Relaxed structures from a DFT study of F2 adsorbed on hydroxylated rutile SnO2(110), with 4.7 terminal OH and 4.7 bridging OH per nm²

They can include metastable forms and reference structures, such as a clean host or a free molecule. Learned potentials proposed many of the starting structures, and made any amorphous part.

A slab (F2H24O108Sn48), relaxed in r2SCAN+rVV10 with the first 90 atoms held:
182
Lattice="11.7086 0 0 4.0184 10.9974 0 0 0 32" pbc="T T F"
H 0.828 0.143 5.003
H 3.453 1.976 5.006
H 6.062 3.806 5
H 8.692 5.643 5.003
H 11.317 7.475 5.007
H 13.927 9.304 5.001
O 2.922 1.295 5.444
O 5.537 3.125 5.444
O 8.164 4.962 5.444
O 10.786 6.794 5.445
O 13.402 8.622 5.445
O 4.319 10.459 5.444
H 6.565 1.755 5.693
H 9.187 3.588 5.692
H 11.807 5.422 5.694
H 2.718 7.256 5.695
H 5.341 9.089 5.694
H 7.963 10.921 5.693
O 7.095 1.01 6.107
O 9.716 2.843 6.107
O 12.337 4.676 6.109
O 3.249 6.51 6.108
O 5.871 8.343 6.108
O 8.492 10.176 6.108
O 9.669 0.12 7.24
O 12.29 1.953 7.241
O 3.202 3.786 7.242
O 5.824 5.619 7.24
O 8.445 7.452 7.241
O 11.066 9.284 7.242
Sn 2.659 1.777 7.392
Sn 5.279 3.61 7.392
Sn 7.901 5.443 7.391
Sn 10.522 7.275 7.392
Sn 13.143 9.109 7.392
Sn 4.056 10.942 7.392
Sn 8.5 1.793 7.465
Sn 11.122 3.626 7.466
Sn 2.034 5.459 7.466
Sn 4.655 7.292 7.465
Sn 7.277 9.125 7.465
Sn 9.898 10.958 7.466
O 4.719 1.633 7.638
O 7.339 3.466 7.635
O 9.961 5.299 7.638
O 12.582 7.132 7.638
O 3.494 8.965 7.635
O 6.116 10.798 7.637
O 7.262 0.776 8.745
O 9.883 2.609 8.745
O 12.504 4.442 8.746
O 3.417 6.274 8.745
O 6.038 8.107 8.745
O 8.659 9.94 8.746
O 11.658 0.071 9.449
O 2.571 1.904 9.449
O 5.192 3.738 9.449
O 7.813 5.571 9.449
O 10.434 7.403 9.45
O 13.056 9.236 9.45
Sn 1.314 0.911 10.747
O 5.114 1.058 10.712
Sn 3.936 2.744 10.747
O 7.735 2.891 10.712
Sn 6.556 4.577 10.747
O 10.356 4.724 10.713
Sn 9.178 6.41 10.747
O 12.977 6.557 10.713
Sn 11.799 8.243 10.747
O 3.89 8.39 10.713
Sn 14.42 10.076 10.748
O 6.511 10.223 10.714
Sn 7.173 0.904 10.802
Sn 9.794 2.737 10.802
Sn 12.415 4.57 10.802
Sn 3.328 6.403 10.802
Sn 5.949 8.236 10.802
Sn 8.57 10.069 10.803
O 9.226 0.759 10.857
O 11.847 2.592 10.857
O 2.76 4.425 10.857
O 5.381 6.258 10.858
O 8.002 8.091 10.858
O 10.623 9.924 10.857
O 2.657 1.782 12.054
O 5.278 3.615 12.054
O 7.899 5.448 12.054
O 10.52 7.28 12.055
O 13.141 9.114 12.055
O 4.054 10.947 12.054
O 7.122 0.976 12.846
O 9.745 2.809 12.848
O 12.365 4.639 12.848
O 3.278 6.473 12.848
O 5.898 8.305 12.849
O 8.518 10.139 12.848
O 9.641 0.164 14.042
O 12.261 1.996 14.047
O 3.177 3.829 14.047
O 5.797 5.661 14.047
O 8.417 7.495 14.047
O 11.039 9.329 14.044
Sn 11.694 0.017 14.101
Sn 8.467 1.845 14.15
Sn 2.606 1.851 14.098
Sn 5.229 3.684 14.101
Sn 7.85 5.517 14.101
Sn 10.47 7.35 14.1
Sn 13.092 9.183 14.101
Sn 5.843 0.012 14.15
O 4.666 1.698 14.189
O 7.287 3.53 14.192
Sn 11.086 3.678 14.159
O 9.908 5.364 14.187
Sn 13.708 5.511 14.154
O 12.53 7.197 14.19
Sn 4.621 7.343 14.157
O 3.442 9.028 14.188
Sn 7.24 9.175 14.155
O 6.063 10.862 14.189
O 7.208 0.855 15.447
O 9.822 2.685 15.455
O 12.454 4.515 15.45
O 3.366 6.346 15.453
O 5.986 8.182 15.455
O 8.606 10.017 15.45
O 11.605 0.138 16.157
O 2.522 1.969 16.153
O 5.148 3.804 16.16
O 7.763 5.634 16.159
O 10.383 7.475 16.155
O 13.005 9.31 16.157
O 10.303 4.782 17.247
O 5.066 1.12 17.269
O 7.679 2.942 17.316
O 12.928 6.614 17.261
O 3.838 8.448 17.266
O 6.465 10.281 17.272
Sn 1.281 0.954 17.433
Sn 3.899 2.791 17.43
Sn 6.524 4.625 17.442
Sn 9.147 6.454 17.436
Sn 11.769 8.284 17.434
Sn 14.387 10.12 17.445
Sn 7.126 0.962 17.498
Sn 9.748 2.806 17.516
Sn 12.363 4.638 17.508
Sn 3.277 6.472 17.511
Sn 5.897 8.305 17.515
Sn 8.521 10.134 17.506
O 11.826 2.628 17.643
O 10.598 9.958 17.646
O 9.195 0.799 17.654
O 2.732 4.463 17.656
O 5.356 6.296 17.659
O 7.977 8.127 17.661
O 2.687 1.742 18.791
O 5.286 3.594 18.8
O 7.932 5.404 18.798
O 10.553 7.234 18.791
O 13.167 9.07 18.791
O 4.086 10.909 18.79
H 3.215 1.003 19.211
H 5.79 2.864 19.245
H 8.46 4.665 19.222
H 11.084 6.485 19.203
H 13.695 8.332 19.22
H 4.609 10.168 19.218
O 6.767 1.367 19.474
O 9.555 3.328 19.457
O 12.087 5.114 19.452
O 3.023 6.95 19.459
O 5.636 8.784 19.461
O 8.293 10.625 19.458
H 6.189 0.678 19.843
H 11.521 4.443 19.866
H 2.509 6.266 19.911
H 5.103 8.107 19.901
H 7.795 9.941 19.926
H 9.214 2.599 19.996
F 8.486 0.772 20.551
F 9.726 0.347 21.271

A slab (F2H24O108Sn48), relaxed in r2SCAN+rVV10 with the first 90 atoms held:
182
Lattice="11.7086 0 0 4.0184 10.9974 0 0 0 32" pbc="T T F"
H 0.828 0.143 5.003
H 3.453 1.976 5.006
H 6.062 3.806 5
H 8.692 5.643 5.003
H 11.317 7.475 5.007
H 13.927 9.304 5.001
O 2.922 1.295 5.444
O 5.537 3.125 5.444
O 8.164 4.962 5.444
O 10.786 6.794 5.445
O 13.402 8.622 5.445
O 4.319 10.459 5.444
H 6.565 1.755 5.693
H 9.187 3.588 5.692
H 11.807 5.422 5.694
H 2.718 7.256 5.695
H 5.341 9.089 5.694
H 7.963 10.921 5.693
O 7.095 1.01 6.107
O 9.716 2.843 6.107
O 12.337 4.676 6.109
O 3.249 6.51 6.108
O 5.871 8.343 6.108
O 8.492 10.176 6.108
O 9.669 0.12 7.24
O 12.29 1.953 7.241
O 3.202 3.786 7.242
O 5.824 5.619 7.24
O 8.445 7.452 7.241
O 11.066 9.284 7.242
Sn 2.659 1.777 7.392
Sn 5.279 3.61 7.392
Sn 7.901 5.443 7.391
Sn 10.522 7.275 7.392
Sn 13.143 9.109 7.392
Sn 4.056 10.942 7.392
Sn 8.5 1.793 7.465
Sn 11.122 3.626 7.466
Sn 2.034 5.459 7.466
Sn 4.655 7.292 7.465
Sn 7.277 9.125 7.465
Sn 9.898 10.958 7.466
O 4.719 1.633 7.638
O 7.339 3.466 7.635
O 9.961 5.299 7.638
O 12.582 7.132 7.638
O 3.494 8.965 7.635
O 6.116 10.798 7.637
O 7.262 0.776 8.745
O 9.883 2.609 8.745
O 12.504 4.442 8.746
O 3.417 6.274 8.745
O 6.038 8.107 8.745
O 8.659 9.94 8.746
O 11.658 0.071 9.449
O 2.571 1.904 9.449
O 5.192 3.738 9.449
O 7.813 5.571 9.449
O 10.434 7.403 9.45
O 13.056 9.236 9.45
Sn 1.314 0.911 10.747
O 5.114 1.058 10.712
Sn 3.936 2.744 10.747
O 7.735 2.891 10.712
Sn 6.556 4.577 10.747
O 10.356 4.724 10.713
Sn 9.178 6.41 10.747
O 12.977 6.557 10.713
Sn 11.799 8.243 10.747
O 3.89 8.39 10.713
Sn 14.42 10.076 10.748
O 6.511 10.223 10.714
Sn 7.173 0.904 10.802
Sn 9.794 2.737 10.802
Sn 12.415 4.57 10.802
Sn 3.328 6.403 10.802
Sn 5.949 8.236 10.802
Sn 8.57 10.069 10.803
O 9.226 0.759 10.857
O 11.847 2.592 10.857
O 2.76 4.425 10.857
O 5.381 6.258 10.858
O 8.002 8.091 10.858
O 10.623 9.924 10.857
O 2.657 1.782 12.054
O 5.278 3.615 12.054
O 7.899 5.448 12.054
O 10.52 7.28 12.055
O 13.141 9.114 12.055
O 4.054 10.947 12.054
O 7.124 0.976 12.848
O 9.744 2.807 12.848
O 12.366 4.641 12.847
O 3.278 6.474 12.848
O 5.899 8.307 12.848
O 8.52 10.14 12.848
O 9.64 0.164 14.046
O 12.264 1.997 14.046
O 3.176 3.83 14.044
O 5.796 5.663 14.046
O 8.418 7.497 14.045
O 11.039 9.329 14.044
Sn 11.694 0.019 14.099
Sn 2.608 1.852 14.1
Sn 5.229 3.685 14.101
Sn 7.85 5.518 14.099
Sn 10.471 7.351 14.101
Sn 13.092 9.183 14.101
Sn 5.846 0.012 14.152
O 4.667 1.698 14.191
Sn 8.465 1.846 14.157
O 7.287 3.531 14.188
Sn 11.087 3.679 14.154
O 9.909 5.364 14.189
Sn 13.709 5.511 14.155
O 12.53 7.197 14.19
Sn 4.62 7.344 14.154
O 3.442 9.03 14.189
Sn 7.242 9.178 14.155
O 6.064 10.863 14.189
O 9.833 2.683 15.45
O 7.204 0.851 15.455
O 12.454 4.515 15.451
O 3.365 6.35 15.453
O 5.985 8.184 15.451
O 8.608 10.02 15.453
O 11.608 0.141 16.153
O 2.527 1.975 16.158
O 5.141 3.804 16.159
O 7.762 5.645 16.154
O 10.383 7.48 16.157
O 13.002 9.308 16.157
O 7.684 2.953 17.248
O 5.062 1.115 17.309
O 10.307 4.786 17.26
O 12.927 6.618 17.265
O 3.841 8.451 17.267
O 6.462 10.285 17.264
Sn 1.278 0.96 17.429
Sn 3.903 2.794 17.444
Sn 6.526 4.624 17.435
Sn 9.146 6.456 17.435
Sn 11.766 8.29 17.439
Sn 14.387 10.123 17.435
Sn 7.128 0.976 17.513
Sn 9.743 2.81 17.507
Sn 12.366 4.641 17.509
Sn 3.278 6.474 17.511
Sn 5.899 8.306 17.507
Sn 8.521 10.134 17.509
O 9.205 0.799 17.647
O 11.82 2.633 17.654
O 2.735 4.466 17.66
O 5.356 6.298 17.657
O 7.976 8.129 17.653
O 10.596 9.966 17.672
O 2.664 1.759 18.794
O 5.308 3.582 18.798
O 7.932 5.406 18.792
O 10.55 7.239 18.794
O 13.172 9.074 18.795
O 4.084 10.908 18.791
H 3.174 1.03 19.237
H 5.84 2.848 19.225
H 8.463 4.658 19.203
H 11.08 6.493 19.209
H 13.703 8.329 19.209
H 4.614 10.166 19.208
O 6.94 1.497 19.455
O 9.473 3.289 19.452
O 12.107 5.125 19.456
O 3.021 6.959 19.457
O 5.654 8.792 19.457
O 8.218 10.547 19.472
H 8.915 2.618 19.873
H 11.589 4.441 19.905
H 2.501 6.276 19.904
H 5.138 8.109 19.909
H 7.646 9.881 19.884
H 6.468 0.829 19.97
F 4.529 1.121 21.063
F 4.726 2.203 21.997

A slab (F2H24O108Sn48), relaxed in r2SCAN+rVV10 with the first 90 atoms held:
182
Lattice="11.7086 0 0 4.0184 10.9974 0 0 0 32" pbc="T T F"
H 0.828 0.143 5.003
H 3.453 1.976 5.006
H 6.062 3.806 5
H 8.692 5.643 5.003
H 11.317 7.475 5.007
H 13.927 9.304 5.001
O 2.922 1.295 5.444
O 5.537 3.125 5.444
O 8.164 4.962 5.444
O 10.786 6.794 5.445
O 13.402 8.622 5.445
O 4.319 10.459 5.444
H 6.565 1.755 5.693
H 9.187 3.588 5.692
H 11.807 5.422 5.694
H 2.718 7.256 5.695
H 5.341 9.089 5.694
H 7.963 10.921 5.693
O 7.095 1.01 6.107
O 9.716 2.843 6.107
O 12.337 4.676 6.109
O 3.249 6.51 6.108
O 5.871 8.343 6.108
O 8.492 10.176 6.108
O 9.669 0.12 7.24
O 12.29 1.953 7.241
O 3.202 3.786 7.242
O 5.824 5.619 7.24
O 8.445 7.452 7.241
O 11.066 9.284 7.242
Sn 2.659 1.777 7.392
Sn 5.279 3.61 7.392
Sn 7.901 5.443 7.391
Sn 10.522 7.275 7.392
Sn 13.143 9.109 7.392
Sn 4.056 10.942 7.392
Sn 8.5 1.793 7.465
Sn 11.122 3.626 7.466
Sn 2.034 5.459 7.466
Sn 4.655 7.292 7.465
Sn 7.277 9.125 7.465
Sn 9.898 10.958 7.466
O 4.719 1.633 7.638
O 7.339 3.466 7.635
O 9.961 5.299 7.638
O 12.582 7.132 7.638
O 3.494 8.965 7.635
O 6.116 10.798 7.637
O 7.262 0.776 8.745
O 9.883 2.609 8.745
O 12.504 4.442 8.746
O 3.417 6.274 8.745
O 6.038 8.107 8.745
O 8.659 9.94 8.746
O 11.658 0.071 9.449
O 2.571 1.904 9.449
O 5.192 3.738 9.449
O 7.813 5.571 9.449
O 10.434 7.403 9.45
O 13.056 9.236 9.45
Sn 1.314 0.911 10.747
O 5.114 1.058 10.712
Sn 3.936 2.744 10.747
O 7.735 2.891 10.712
Sn 6.556 4.577 10.747
O 10.356 4.724 10.713
Sn 9.178 6.41 10.747
O 12.977 6.557 10.713
Sn 11.799 8.243 10.747
O 3.89 8.39 10.713
Sn 14.42 10.076 10.748
O 6.511 10.223 10.714
Sn 7.173 0.904 10.802
Sn 9.794 2.737 10.802
Sn 12.415 4.57 10.802
Sn 3.328 6.403 10.802
Sn 5.949 8.236 10.802
Sn 8.57 10.069 10.803
O 9.226 0.759 10.857
O 11.847 2.592 10.857
O 2.76 4.425 10.857
O 5.381 6.258 10.858
O 8.002 8.091 10.858
O 10.623 9.924 10.857
O 2.657 1.782 12.054
O 5.278 3.615 12.054
O 7.899 5.448 12.054
O 10.52 7.28 12.055
O 13.141 9.114 12.055
O 4.054 10.947 12.054
O 7.124 0.972 12.849
O 9.746 2.804 12.848
O 12.367 4.637 12.847
O 3.279 6.471 12.846
O 5.905 8.305 12.847
O 8.523 10.136 12.851
O 9.642 0.164 14.05
O 11.039 9.328 14.049
Sn 11.697 0.017 14.099
Sn 2.609 1.85 14.101
O 12.263 1.997 14.053
Sn 5.23 3.681 14.103
O 3.178 3.827 14.051
Sn 7.851 5.516 14.098
O 5.798 5.659 14.052
Sn 10.473 7.348 14.099
O 8.419 7.497 14.055
Sn 13.094 9.181 14.099
Sn 5.846 0.01 14.155
O 4.669 1.696 14.191
Sn 8.466 1.843 14.153
O 7.288 3.528 14.191
Sn 11.085 3.677 14.156
O 9.908 5.363 14.18
Sn 13.708 5.509 14.154
O 12.531 7.195 14.184
Sn 4.623 7.343 14.15
O 3.443 9.028 14.184
Sn 7.245 9.18 14.162
O 6.066 10.863 14.18
O 12.447 4.518 15.448
O 3.367 6.347 15.446
O 5.986 8.183 15.445
O 7.2 0.862 15.456
O 9.813 2.697 15.457
O 8.605 10.04 15.468
O 11.621 0.135 16.151
O 2.543 1.955 16.159
O 5.157 3.783 16.165
O 7.777 5.617 16.156
O 10.389 7.464 16.153
O 13.006 9.303 16.152
O 10.303 4.778 17.266
O 12.932 6.614 17.261
O 3.84 8.442 17.256
O 6.461 10.278 17.251
Sn 1.287 0.951 17.439
O 5.099 1.133 17.387
Sn 3.897 2.792 17.447
O 7.665 2.93 17.361
Sn 6.528 4.628 17.435
Sn 9.149 6.454 17.437
Sn 11.772 8.278 17.43
Sn 14.398 10.112 17.425
Sn 7.143 0.949 17.511
Sn 9.752 2.801 17.518
Sn 12.363 4.639 17.507
Sn 3.285 6.463 17.505
Sn 5.901 8.306 17.501
Sn 8.519 10.135 17.535
O 9.224 0.793 17.607
O 11.829 2.627 17.643
O 2.72 4.461 17.629
O 5.364 6.305 17.626
O 7.976 8.118 17.639
O 10.599 9.947 17.652
O 2.682 1.742 18.798
O 5.209 3.728 18.775
O 7.932 5.404 18.798
O 10.556 7.234 18.792
O 13.172 9.075 18.791
O 4.084 10.9 18.791
H 8.46 4.664 19.217
H 11.086 6.486 19.206
H 13.701 8.332 19.208
H 4.614 10.156 19.209
H 3.204 1.018 19.252
O 3.035 6.953 19.449
O 5.642 8.783 19.449
H 5.521 3.17 19.514
O 9.531 3.282 19.467
O 12.104 5.123 19.452
O 8.211 10.535 19.474
O 7.229 1.118 19.561
H 9.047 2.583 19.93
H 11.58 4.441 19.897
H 2.533 6.266 19.909
H 5.12 8.101 19.895
H 7.629 9.862 19.857
H 6.976 0.279 19.97
F 5.676 1.868 20.583
F 4.451 2.408 21.38

A slab (F2H24O108Sn48), relaxed in r2SCAN+rVV10 with the first 90 atoms held:
182
Lattice="11.7086 0 0 4.0184 10.9974 0 0 0 32" pbc="T T F"
H 0.828 0.143 5.003
H 3.453 1.976 5.006
H 6.062 3.806 5
H 8.692 5.643 5.003
H 11.317 7.475 5.007
H 13.927 9.304 5.001
O 2.922 1.295 5.444
O 5.537 3.125 5.444
O 8.164 4.962 5.444
O 10.786 6.794 5.445
O 13.402 8.622 5.445
O 4.319 10.459 5.444
H 6.565 1.755 5.693
H 9.187 3.588 5.692
H 11.807 5.422 5.694
H 2.718 7.256 5.695
H 5.341 9.089 5.694
H 7.963 10.921 5.693
O 7.095 1.01 6.107
O 9.716 2.843 6.107
O 12.337 4.676 6.109
O 3.249 6.51 6.108
O 5.871 8.343 6.108
O 8.492 10.176 6.108
O 9.669 0.12 7.24
O 12.29 1.953 7.241
O 3.202 3.786 7.242
O 5.824 5.619 7.24
O 8.445 7.452 7.241
O 11.066 9.284 7.242
Sn 2.659 1.777 7.392
Sn 5.279 3.61 7.392
Sn 7.901 5.443 7.391
Sn 10.522 7.275 7.392
Sn 13.143 9.109 7.392
Sn 4.056 10.942 7.392
Sn 8.5 1.793 7.465
Sn 11.122 3.626 7.466
Sn 2.034 5.459 7.466
Sn 4.655 7.292 7.465
Sn 7.277 9.125 7.465
Sn 9.898 10.958 7.466
O 4.719 1.633 7.638
O 7.339 3.466 7.635
O 9.961 5.299 7.638
O 12.582 7.132 7.638
O 3.494 8.965 7.635
O 6.116 10.798 7.637
O 7.262 0.776 8.745
O 9.883 2.609 8.745
O 12.504 4.442 8.746
O 3.417 6.274 8.745
O 6.038 8.107 8.745
O 8.659 9.94 8.746
O 11.658 0.071 9.449
O 2.571 1.904 9.449
O 5.192 3.738 9.449
O 7.813 5.571 9.449
O 10.434 7.403 9.45
O 13.056 9.236 9.45
Sn 1.314 0.911 10.747
O 5.114 1.058 10.712
Sn 3.936 2.744 10.747
O 7.735 2.891 10.712
Sn 6.556 4.577 10.747
O 10.356 4.724 10.713
Sn 9.178 6.41 10.747
O 12.977 6.557 10.713
Sn 11.799 8.243 10.747
O 3.89 8.39 10.713
Sn 14.42 10.076 10.748
O 6.511 10.223 10.714
Sn 7.173 0.904 10.802
Sn 9.794 2.737 10.802
Sn 12.415 4.57 10.802
Sn 3.328 6.403 10.802
Sn 5.949 8.236 10.802
Sn 8.57 10.069 10.803
O 9.226 0.759 10.857
O 11.847 2.592 10.857
O 2.76 4.425 10.857
O 5.381 6.258 10.858
O 8.002 8.091 10.858
O 10.623 9.924 10.857
O 2.657 1.782 12.054
O 5.278 3.615 12.054
O 7.899 5.448 12.054
O 10.52 7.28 12.055
O 13.141 9.114 12.055
O 4.054 10.947 12.054
O 7.127 0.97 12.845
O 9.753 2.805 12.848
O 3.279 6.468 12.848
O 5.902 8.303 12.846
O 8.524 10.135 12.847
O 12.367 4.637 12.851
O 3.177 3.829 14.049
Sn 11.697 0.017 14.096
O 9.642 0.162 14.057
Sn 2.611 1.849 14.099
Sn 8.468 1.847 14.149
O 12.265 1.998 14.055
Sn 5.231 3.682 14.1
Sn 7.851 5.516 14.101
O 5.796 5.662 14.054
Sn 10.475 7.346 14.104
O 8.421 7.493 14.057
Sn 13.093 9.179 14.102
O 11.042 9.325 14.056
Sn 5.848 0.011 14.154
O 4.67 1.696 14.181
O 7.289 3.531 14.179
Sn 11.093 3.68 14.164
O 9.91 5.362 14.188
Sn 13.708 5.506 14.154
O 12.533 7.194 14.192
Sn 4.618 7.343 14.151
O 3.442 9.028 14.178
Sn 7.243 9.175 14.154
O 6.066 10.861 14.181
O 7.211 0.86 15.445
O 9.822 2.702 15.45
O 5.977 8.183 15.445
O 8.609 10.013 15.447
O 12.445 4.545 15.472
O 3.344 6.364 15.454
O 11.62 0.118 16.146
O 2.532 1.972 16.151
O 5.154 3.799 16.154
O 7.78 5.621 16.16
O 10.415 7.44 16.165
O 13.021 9.268 16.166
O 5.067 1.112 17.263
O 7.696 2.951 17.273
O 10.333 4.792 17.341
O 3.833 8.438 17.267
O 6.467 10.277 17.256
Sn 1.292 0.944 17.422
Sn 3.913 2.783 17.437
Sn 6.529 4.617 17.438
Sn 9.146 6.453 17.442
Sn 14.396 10.119 17.43
Sn 7.127 0.976 17.503
Sn 9.752 2.799 17.505
Sn 12.389 4.607 17.546
Sn 3.292 6.459 17.51
O 12.929 6.601 17.453
Sn 5.897 8.304 17.502
Sn 11.762 8.291 17.451
Sn 8.529 10.127 17.505
O 9.206 0.79 17.634
O 11.818 2.598 17.589
O 2.759 4.466 17.627
O 5.363 6.291 17.648
O 7.961 8.121 17.617
O 10.607 9.977 17.616
O 2.687 1.736 18.784
O 5.318 3.566 18.792
O 7.933 5.402 18.804
O 10.436 7.397 18.765
O 13.146 9.127 18.805
O 4.09 10.898 18.786
H 3.214 0.996 19.207
H 5.848 2.823 19.211
H 8.459 4.665 19.224
H 4.62 10.155 19.205
H 13.595 8.439 19.337
F 3.177 6.883 19.428
O 5.653 8.788 19.45
O 6.88 1.452 19.453
O 9.529 3.236 19.466
O 8.275 10.603 19.451
O 12.244 4.59 19.563
H 10.743 7.042 19.657
H 11.587 3.915 19.8
H 6.362 0.769 19.903
H 9.003 2.552 19.904
H 5.148 8.099 19.904
H 7.749 9.924 19.896
H 11.924 5.693 20.416
O 11.444 6.466 20.954
F 12.503 7.425 21.078

A slab (F2H24O108Sn48), relaxed in r2SCAN+rVV10 with the first 90 atoms held:
182
Lattice="11.7086 0 0 4.0184 10.9974 0 0 0 32" pbc="T T F"
H 0.828 0.143 5.003
H 3.453 1.976 5.006
H 6.062 3.806 5
H 8.692 5.643 5.003
H 11.317 7.475 5.007
H 13.927 9.304 5.001
O 2.922 1.295 5.444
O 5.537 3.125 5.444
O 8.164 4.962 5.444
O 10.786 6.794 5.445
O 13.402 8.622 5.445
O 4.319 10.459 5.444
H 6.565 1.755 5.693
H 9.187 3.588 5.692
H 11.807 5.422 5.694
H 2.718 7.256 5.695
H 5.341 9.089 5.694
H 7.963 10.921 5.693
O 7.095 1.01 6.107
O 9.716 2.843 6.107
O 12.337 4.676 6.109
O 3.249 6.51 6.108
O 5.871 8.343 6.108
O 8.492 10.176 6.108
O 9.669 0.12 7.24
O 12.29 1.953 7.241
O 3.202 3.786 7.242
O 5.824 5.619 7.24
O 8.445 7.452 7.241
O 11.066 9.284 7.242
Sn 2.659 1.777 7.392
Sn 5.279 3.61 7.392
Sn 7.901 5.443 7.391
Sn 10.522 7.275 7.392
Sn 13.143 9.109 7.392
Sn 4.056 10.942 7.392
Sn 8.5 1.793 7.465
Sn 11.122 3.626 7.466
Sn 2.034 5.459 7.466
Sn 4.655 7.292 7.465
Sn 7.277 9.125 7.465
Sn 9.898 10.958 7.466
O 4.719 1.633 7.638
O 7.339 3.466 7.635
O 9.961 5.299 7.638
O 12.582 7.132 7.638
O 3.494 8.965 7.635
O 6.116 10.798 7.637
O 7.262 0.776 8.745
O 9.883 2.609 8.745
O 12.504 4.442 8.746
O 3.417 6.274 8.745
O 6.038 8.107 8.745
O 8.659 9.94 8.746
O 11.658 0.071 9.449
O 2.571 1.904 9.449
O 5.192 3.738 9.449
O 7.813 5.571 9.449
O 10.434 7.403 9.45
O 13.056 9.236 9.45
Sn 1.314 0.911 10.747
O 5.114 1.058 10.712
Sn 3.936 2.744 10.747
O 7.735 2.891 10.712
Sn 6.556 4.577 10.747
O 10.356 4.724 10.713
Sn 9.178 6.41 10.747
O 12.977 6.557 10.713
Sn 11.799 8.243 10.747
O 3.89 8.39 10.713
Sn 14.42 10.076 10.748
O 6.511 10.223 10.714
Sn 7.173 0.904 10.802
Sn 9.794 2.737 10.802
Sn 12.415 4.57 10.802
Sn 3.328 6.403 10.802
Sn 5.949 8.236 10.802
Sn 8.57 10.069 10.803
O 9.226 0.759 10.857
O 11.847 2.592 10.857
O 2.76 4.425 10.857
O 5.381 6.258 10.858
O 8.002 8.091 10.858
O 10.623 9.924 10.857
O 2.657 1.782 12.054
O 5.278 3.615 12.054
O 7.899 5.448 12.054
O 10.52 7.28 12.055
O 13.141 9.114 12.055
O 4.054 10.947 12.054
O 7.127 0.973 12.847
O 9.746 2.804 12.847
O 12.368 4.638 12.846
O 3.284 6.472 12.848
O 8.521 10.138 12.846
O 5.9 8.303 12.85
O 8.417 7.495 14.048
O 11.039 9.329 14.046
Sn 5.847 0.012 14.147
Sn 11.697 0.017 14.099
O 9.642 0.165 14.055
Sn 2.61 1.849 14.106
O 12.267 1.995 14.054
Sn 5.229 3.684 14.102
O 3.176 3.826 14.052
Sn 7.851 5.515 14.1
O 5.797 5.665 14.058
Sn 10.472 7.349 14.099
Sn 13.094 9.182 14.099
O 4.668 1.696 14.19
Sn 8.463 1.845 14.158
O 7.286 3.53 14.181
Sn 11.088 3.677 14.153
O 9.91 5.363 14.184
Sn 13.71 5.511 14.151
O 12.53 7.195 14.185
Sn 4.623 7.348 14.164
O 3.443 9.03 14.178
Sn 7.242 9.174 14.151
O 6.067 10.862 14.191
O 9.825 2.687 15.446
O 12.455 4.514 15.447
O 3.366 6.35 15.446
O 8.599 10.028 15.446
O 7.189 0.863 15.456
O 5.98 8.213 15.468
O 11.634 0.118 16.155
O 2.541 1.948 16.172
O 5.151 3.783 16.162
O 7.769 5.631 16.153
O 10.383 7.475 16.153
O 13.014 9.299 16.151
O 3.84 8.448 17.247
O 7.679 2.947 17.258
O 10.311 4.784 17.26
O 12.93 6.609 17.26
Sn 1.274 0.957 17.444
O 5.044 1.091 17.374
Sn 6.526 4.623 17.436
Sn 9.15 6.448 17.434
Sn 11.777 8.278 17.428
Sn 14.39 10.118 17.434
O 6.51 10.301 17.4
Sn 7.129 0.97 17.518
Sn 3.905 2.791 17.453
Sn 9.738 2.81 17.504
Sn 12.373 4.628 17.505
Sn 3.281 6.476 17.502
Sn 5.901 8.308 17.538
Sn 8.551 10.099 17.494
O 9.207 0.795 17.635
O 11.802 2.626 17.623
O 2.746 4.476 17.631
O 5.359 6.294 17.648
O 7.974 8.116 17.625
O 10.619 9.958 17.617
O 2.566 1.896 18.774
O 5.308 3.579 18.804
O 7.933 5.402 18.791
O 10.556 7.238 18.786
O 13.172 9.071 18.79
O 4.084 10.898 18.796
H 5.834 2.847 19.235
H 8.463 4.656 19.206
H 11.083 6.496 19.206
H 13.702 8.328 19.209
H 4.607 10.135 19.206
O 6.95 1.475 19.466
O 9.478 3.285 19.451
O 12.121 5.106 19.452
O 3.026 6.961 19.451
O 5.548 8.761 19.469
F 8.586 10.206 19.481
H 2.791 1.489 19.648
H 8.927 2.612 19.878
H 11.593 4.428 19.898
H 2.513 6.277 19.904
H 4.978 8.085 19.864
H 6.494 0.793 19.975
H 7.758 10.938 20.525
O 3.282 0.672 21.044
F 4.423 1.532 21.201
